Relaxed structures: amorphous Al46Hf30Si24 oxide

A learned potential made each cell by melting and quenching, and DFT then relaxed it at 0 K.

A cell of the glass, with its volume free (Al16Hf11O64Si9), relaxed in r2SCAN+rVV10:
100
Lattice="10.7643 0 0 0 10.7643 0 0 0 10.7643" pbc="T T T"
O 2.407 10.534 0.053
O 1.978 3.54 0.224
O 3.375 6.84 0.245
Al 7.934 4.113 0.529
O 6.981 5.608 0.472
Si 9.043 9.116 0.563
O 4.623 9.724 0.964
O 0.234 1.809 1.137
O 10.274 9.804 1.326
O 9.445 4.435 1.447
O 7.66 9.002 1.352
Al 6.874 1.336 1.48
Al 2.946 9.829 1.536
O 6.851 3.066 1.644
Hf 0.659 3.83 1.823
Si 6.271 5.902 1.864
Al 10.122 0.598 2.041
O 8.391 0.85 2.212
O 4.9 4.981 2.166
Hf 3.3 6.461 2.209
O 5.562 7.308 2.235
O 1.688 5.406 2.253
O 2.555 8.347 2.288
Hf 6.071 9.23 2.409
O 5.924 0.575 2.749
O 2.849 0.024 3
O 4.341 2.541 2.988
Al 5.807 3.654 2.995
O 7.218 5.196 3.021
O 9.65 6.696 3.13
Al 9.044 5.061 3.178
O 1.68 2.61 3.399
Al 4.385 0.656 3.639
O 10.312 3.811 3.679
O 10.352 0.799 3.752
Si 3.138 2.909 4.041
O 0.569 8.719 4.078
O 7.238 9.385 4.15
O 3.319 7.015 4.197
O 4.698 9.627 4.205
Si 10.525 7.37 4.276
Hf 8.298 0.428 4.38
Al 0.151 2.298 4.445
Hf 2.529 8.945 4.352
O 6.303 3.318 4.721
O 3.214 4.33 4.687
O 0.704 6.207 4.978
O 3.729 1.671 5.11
O 8.736 2.302 5.081
O 8.535 4.918 5.24
Si 7.757 3.524 5.459
Al 6.015 9.619 5.466
O 6.325 0.632 5.597
O 9.535 7.496 5.624
Hf 2.736 5.961 5.824
O 9.213 10.364 5.828
O 2.459 10.322 5.876
O 1.071 2.081 6.028
O 2.458 7.894 6.419
Hf 10.12 5.571 6.46
O 4.65 5.658 6.498
Al 8.979 8.845 6.543
Al 2.609 1.178 6.616
Hf 5.467 2.177 6.674
O 7.234 8.713 6.827
O 4.9 9.064 6.819
O 1.273 4.854 6.923
O 7.24 3.254 7.022
Al 0.764 3.24 7.314
Al 3.11 9.303 7.288
O 3.61 2.658 7.36
O 9.824 3.598 7.404
Si 6.012 8.492 7.907
O 3.137 0.177 8.101
Si 4.901 5.726 8.069
O 9.642 6.457 8.067
O 9.834 9.16 8.122
O 8.517 0.969 8.23
O 5.794 1.157 8.288
Al 8.493 2.833 8.258
O 5.868 6.979 8.434
O 3.318 5.948 8.649
O 1.548 2.725 8.722
O 5.203 4.314 8.792
Si 9.642 10.65 8.823
O 3.55 8.625 8.984
Al 10.336 7.599 9.132
O 6.163 9.549 9.117
O 0.232 0.573 9.159
Al 7.082 0.356 9.272
Hf 3.362 3.556 9.287
O 1.251 7.44 9.383
Si 2.82 7.274 9.58
Hf 4.357 10.693 9.846
O 8.224 3.172 9.888
O 8.645 10.285 10.104
O 3.708 1.849 10.162
Hf 1.519 1.517 10.387
O 9.443 7.796 10.563
O 6.261 0.771 10.74

A cell of the glass, with its volume free (Al18Hf11O65Si8), relaxed in r2SCAN+rVV10:
102
Lattice="10.4838 0 0 0 10.4838 0 0 0 10.4838" pbc="T T T"
Al 6.327 5.927 0.01
O 9.063 1.591 0.061
O 8.223 9.578 0.236
O 1.179 1.987 0.843
Al 9.589 5.367 0.828
O 6.807 7.378 0.821
O 3.997 1.139 0.986
O 2.114 4.751 1.116
O 1.924 7.373 1.058
O 4.63 6.367 1.212
Al 8.339 8.053 1.183
O 5.833 9.882 1.323
Si 2.927 6.167 1.421
Hf 7.56 0.674 1.485
Al 5.224 8.172 1.484
O 7.371 2.758 1.601
Hf 2.878 2.763 1.694
O 9.491 6.848 1.795
O 9.704 4.157 2.058
Al 4.642 0.259 2.449
O 4.36 3.987 2.436
O 7.978 8.971 2.668
O 3.856 9.142 2.669
O 9.027 0.815 2.993
Al 8.149 3.757 2.986
O 3.201 6.258 3.021
O 6.626 4.74 3.138
Al 5.075 5.716 3.059
O 6.192 0.939 3.181
O 5.899 7.412 3.238
O 3.767 1.626 3.307
O 0.464 8.686 3.41
O 1.734 3.104 3.452
Al 0.364 4.211 3.475
Al 10.063 7.144 3.495
Hf 5.511 2.906 3.696
Al 10.301 10.301 3.724
O 0.781 5.901 3.781
Si 7.278 8.067 3.873
O 1.425 0.442 4.08
Hf 2.518 9.106 4.189
O 7.444 2.703 4.366
O 9.401 4.025 4.447
O 8.505 7.135 4.353
Al 2.507 5.951 4.641
Hf 7.718 0.704 4.819
O 4.478 5.464 4.798
O 6.802 9.238 4.929
Hf 2.614 1.803 5.063
O 2.52 7.557 5.303
O 9.476 10.2 5.277
O 3.745 10.289 5.306
O 4.594 2.71 5.467
O 1.995 4.613 5.668
O 6.117 0.955 6.061
O 6.622 4.573 6.095
O 0.792 2.429 6.157
Hf 8.351 3.704 6.151
Si 5.297 5.479 6.193
O 8.581 1.751 6.41
O 5.95 7.011 6.414
Hf 5.406 9.467 6.501
Si 0.995 3.988 6.727
O 1.456 10.136 6.735
Hf 10.264 0.665 6.924
Si 4.964 1.855 6.993
O 10.05 4.748 7.001
O 3.23 1.923 7.117
O 4.321 5.104 7.388
O 3.972 8.521 7.6
Si 6.795 7.267 7.844
O 5.008 0.403 7.945
O 6.798 8.868 7.87
Al 2.509 9.501 7.942
O 8.182 6.496 7.987
O 5.504 2.876 8.173
O 1.666 3.821 8.183
O 9.293 9.986 8.197
O 8.279 3.64 8.329
Al 9.152 5.182 8.636
Al 2.353 2.012 8.673
O 0.569 1.583 8.784
Al 4.427 4.229 8.913
O 2.003 8.134 8.934
O 5.716 6.714 8.982
Al 3.838 7.394 9.019
O 2.827 0.311 9.179
O 3.236 5.779 9.555
Si 9.39 9.41 9.638
O 3.166 3.169 9.848
Al 1.853 4.662 9.758
O 0.091 5.177 9.831
Hf 7.194 3.003 9.906
Hf 4.765 0.042 9.953
O 9.833 7.876 9.973
O 6.499 1.176 10.163
O 5.678 4.325 10.192
O 4.362 8.562 10.324
Si 0.146 1.291 10.35
O 8.074 5.173 10.394
Al 1.075 8.252 10.359
O 0.295 10.052 10.445

A cell of the glass, with its volume free (Al16Hf11O64Si9), relaxed in r2SCAN+rVV10:
100
Lattice="10.4895 0 0 0 10.4895 0 0 0 10.4895" pbc="T T T"
O 1.19 8.718 0.135
O 2.143 6.535 0.428
Hf 0.269 6.959 0.682
O 9.402 10.476 0.725
Al 0.668 10.227 0.796
Si 4.182 0.76 1.01
O 3.365 9.865 1.042
O 4.525 7.193 1.103
O 7.097 8.228 1.115
Al 2.473 3.461 1.163
O 7.269 2.791 1.268
Hf 9.464 3.851 1.285
O 5.682 4.932 1.293
O 5.729 0.6 1.442
Hf 7.782 0.859 1.553
O 3.609 2.199 1.67
O 9.677 8.197 1.837
O 3.192 4.877 2.025
O 0.966 3.534 2.081
Si 4.5 5.906 2.063
Si 6.534 3.868 2.233
O 1.097 0.363 2.285
O 10.125 5.656 2.324
Si 8.178 8.356 2.331
O 7.922 4.621 2.682
O 9.09 1.977 2.928
O 7.851 9.836 3.011
O 5.61 3.144 3.302
Hf 1.462 5.069 3.474
Si 1.865 0.413 3.637
O 3.387 0.8 3.624
Al 4.016 2.431 3.647
O 4.925 6.217 3.576
O 2.156 6.895 3.583
O 8.009 7.427 3.687
Al 8.777 5.734 3.789
O 2.769 3.655 4.338
Si 9.689 1.801 4.421
O 0.811 1.3 4.609
O 1.792 9.57 4.57
O 10.384 5.768 4.735
Al 2.509 8.028 4.822
Hf 7.964 9.421 5.098
O 7.775 5.19 5.197
O 9.02 0.593 5.313
Al 4.774 6.259 5.337
O 9.868 8.766 5.251
O 9.616 3.102 5.354
O 5.948 10.188 5.364
O 4.368 2.072 5.496
O 5.208 4.518 5.682
Al 10.363 7.169 5.742
O 4.001 8.025 5.708
O 6.893 2.184 5.908
Al 3.608 3.801 5.944
Al 6.793 3.895 5.941
Si 5.637 1.195 6.008
O 3.194 5.653 6.163
O 1.443 7.71 6.335
Hf 0.698 10.271 6.298
O 6.056 7.055 6.369
Al 7.532 6.16 6.662
O 9.06 6.936 6.896
O 7.497 8.979 7.044
Al 9.773 2.901 7.092
Hf 5.355 8.858 7.194
Al 2.684 6.883 7.331
O 2.427 10.463 7.268
O 0.477 1.614 7.422
O 5.374 0.607 7.539
O 2.947 3.211 7.491
O 7.066 4.732 7.561
O 10.034 4.47 7.745
O 10.095 9.598 7.839
O 8.568 2.146 8.124
Al 8.985 8.232 8.12
O 1.693 5.72 8.349
O 3.625 7.97 8.37
Hf 2.311 1.483 8.546
Al 2.892 4.434 8.786
Si 0.105 5.462 8.825
O 4.319 5.31 9.054
Hf 9.422 0.566 9.209
Al 5.749 1.15 9.195
O 6.072 2.942 9.244
O 6.885 6.978 9.187
O 10.009 6.979 9.154
Hf 6.222 5.034 9.413
O 5.675 9.263 9.367
O 8.328 9.073 9.495
Al 7.838 2.797 9.666
O 0.98 0.722 9.834
O 4.076 1.103 9.831
O 7.385 0.932 9.93
O 2.309 3.28 9.938
Si 6.923 8.402 9.983
O 8.049 4.52 10.227
O 0.108 4.952 10.369
Hf 3.22 8.138 10.442
O 9.434 2.348 10.487

A cell of the glass, with its volume free (Al16Hf10O62Si9), relaxed in r2SCAN+rVV10:
97
Lattice="10.6673 0 0 0 10.6673 0 0 0 10.6673" pbc="T T T"
Hf 3.644 7.092 0.04
O 1.346 3.508 0.102
O 0.184 6.41 0.056
O 0.65 9.891 0.083
O 6.944 5.039 0.2
O 7.302 2.495 0.428
O 5.549 7.18 0.502
Hf 0 4.569 0.959
O 4.191 2.709 1.054
O 3.274 5.369 1.088
Si 6.49 6.153 1.313
O 2.594 8.098 1.372
O 7.915 6.86 1.723
O 5.609 0.833 1.787
Hf 1.134 9.227 1.916
O 9.161 3.792 2.009
O 7.178 9.335 2.028
Al 7.85 2.636 2.172
O 9.82 8.612 2.412
Si 8.219 8.226 2.518
O 5.663 5.653 2.578
Si 6.777 0.092 2.706
O 1.68 0.298 2.701
O 8.096 1.016 2.732
Al 4.755 2.297 2.665
O 1.096 5.017 2.739
Al 2.917 5.209 2.785
O 6.345 3.057 3.115
O 3.859 3.838 3.5
O 1.181 8.402 3.806
O 3.852 1.298 3.944
Al 5.786 4.563 3.942
Si 2.209 1.016 4.014
O 3.318 6.298 4.062
O 6.105 10.525 4.146
Al 0.087 4.929 4.181
O 8.248 8.037 4.154
Al 10.137 8.142 4.255
O 1.593 2.45 4.415
O 7.368 5.197 4.511
O 9.775 3.531 4.682
O 9.971 6.417 4.662
O 3.659 8.865 4.877
Si 3.641 7.274 5.264
Al 1.774 8.998 5.348
O 2.12 0.103 5.389
Al 8.252 3.97 5.409
Al 8.205 6.564 5.371
O 1.207 4.629 5.523
Hf 4.728 10.585 5.536
Hf 3.258 3.473 5.553
O 5.243 4.005 5.617
Al 0.362 2.78 5.847
O 10.608 9.01 5.815
O 10.189 1.15 5.997
O 7.507 2.578 6.228
O 4.802 6.899 6.247
O 2.163 7.364 6.202
O 4.279 1.859 6.624
O 8.619 5.199 6.613
O 7.629 7.619 6.635
Al 1.557 5.757 6.823
O 6.201 10.194 6.782
O 1.829 2.612 6.903
O 3.159 4.975 6.949
Al 10.241 10.307 6.886
Al 8.875 1.83 7.032
O 3.624 10.031 7.322
O 9.977 3.134 7.411
Hf 5.944 3.325 7.515
O 8.68 0.164 7.687
Hf 2.64 1.089 7.786
Al 4.347 6.059 7.792
O 5.951 5.344 7.963
O 0.317 5.721 8.102
Si 7.088 10.419 8.104
O 0.933 10.453 8.111
Al 9.267 4.587 8.154
Hf 6.98 7.191 8.336
O 7.663 3.607 8.63
O 6.537 1.159 8.735
O 4.823 7.604 8.709
Al 4.124 9.197 8.744
O 10.588 8.266 8.785
O 8.749 6.366 9
O 7.19 9.088 8.988
Si 10.317 6.744 9.247
O 4.989 3.204 9.259
O 3.35 5.619 9.295
O 2.512 8.578 9.329
Si 1.045 9.312 9.334
O 3.134 1.696 9.532
O 9.396 4.138 10.047
O 4.711 10.201 9.998
Hf 3.236 3.787 10.319
Si 7.785 3.798 10.258
Hf 5.229 1.367 10.387

A cell of the glass, with its volume free (Al16Hf10O62Si9), relaxed in r2SCAN+rVV10:
97
Lattice="10.3357 0 0 0 10.3357 0 0 0 10.3357" pbc="T T T"
Si 6.237 8.232 0.079
O 4.685 0.475 0.243
Al 2.648 5.16 0.254
O 0.316 2.869 0.363
O 2.399 9.243 0.527
O 6.92 6.828 0.6
O 4.368 4.859 0.845
O 8.489 4.838 0.979
Hf 9.062 6.855 0.995
O 0.643 7.442 0.998
O 6.542 9.429 1.118
Hf 1.454 0.698 1.219
Hf 6.345 4.958 1.248
Al 3.647 8.257 1.233
O 1.399 4.932 1.629
O 3.089 6.706 1.733
Hf 8.174 0.157 1.803
Al 5.066 0.258 1.92
O 8.684 2.365 1.916
Al 0.19 3.578 2.132
O 8.651 8.494 2.124
O 6.354 1.385 2.23
O 10.268 10.289 2.226
O 3.185 0.736 2.377
O 1.391 2.339 2.511
Al 1.481 6.633 2.48
O 4.443 9.02 2.641
Al 3.866 5.378 2.681
O 5.483 6.097 2.904
O 10.16 6.767 3.139
Al 10.199 8.67 3.125
O 4.151 3.747 3.192
O 6.869 4.121 3.151
Al 7.402 2.366 3.284
O 1.698 8.466 3.284
O 9.766 4.158 3.638
O 8.026 0.591 3.848
Hf 2.964 2.378 3.781
O 2.673 5.865 3.981
Si 6.415 5.456 4.093
Hf 3.06 9.663 4.052
O 4.617 0.953 4.328
O 7.672 6.412 4.271
Hf 9.475 5.716 4.744
O 1.901 0.835 4.797
O 9.749 8.934 4.818
O 1.817 3.553 4.995
O 6.817 2.432 5.153
Si 2.093 5.114 5.319
O 5.662 5.246 5.48
Si 5.361 1.676 5.586
Hf 8.473 10.048 5.584
O 0.837 5.986 5.744
O 9.447 1.614 5.973
O 3.478 9.112 6.011
Al 0.972 1.631 6.139
O 4.222 2.674 6.13
O 8.618 4.405 6.287
Al 8.129 2.736 6.391
O 7.178 8.531 6.393
O 5.922 0.491 6.559
O 2.966 5.209 6.762
O 9.166 6.774 7.037
O 1.21 0.152 7.103
Al 5.618 5.706 7.135
Si 2.439 9.536 7.241
Hf 5.482 8.987 7.26
O 1.774 2.662 7.357
O 4.58 7.117 7.481
Al 3.351 3.532 7.557
Si 8.624 5.377 7.656
O 8.914 9.799 7.75
O 7.204 2.654 7.917
Al 2.865 6.653 7.9
O 1.892 8.178 7.93
O 7.102 5.831 8.038
Al 8.325 8.058 7.993
O 5.005 4.351 8.086
O 3.698 10.076 8.234
O 9.946 1.879 8.599
O 4.563 2.139 8.663
Si 5.877 3.123 8.728
O 9.306 4.478 8.8
O 6.729 8.617 8.875
Si 9.537 0.336 8.986
Al 1.211 2.752 9.07
O 2.505 3.994 9.238
Si 3.782 0.907 9.403
O 2.279 6.55 9.542
O 9.169 7.606 9.511
O 2.298 1.428 9.765
Al 1.245 8.207 9.846
O 0.346 9.87 9.786
O 8.402 0.795 10.125
Hf 8.701 2.993 10.134
O 6.533 3.408 10.189
O 4.693 7.949 10.24
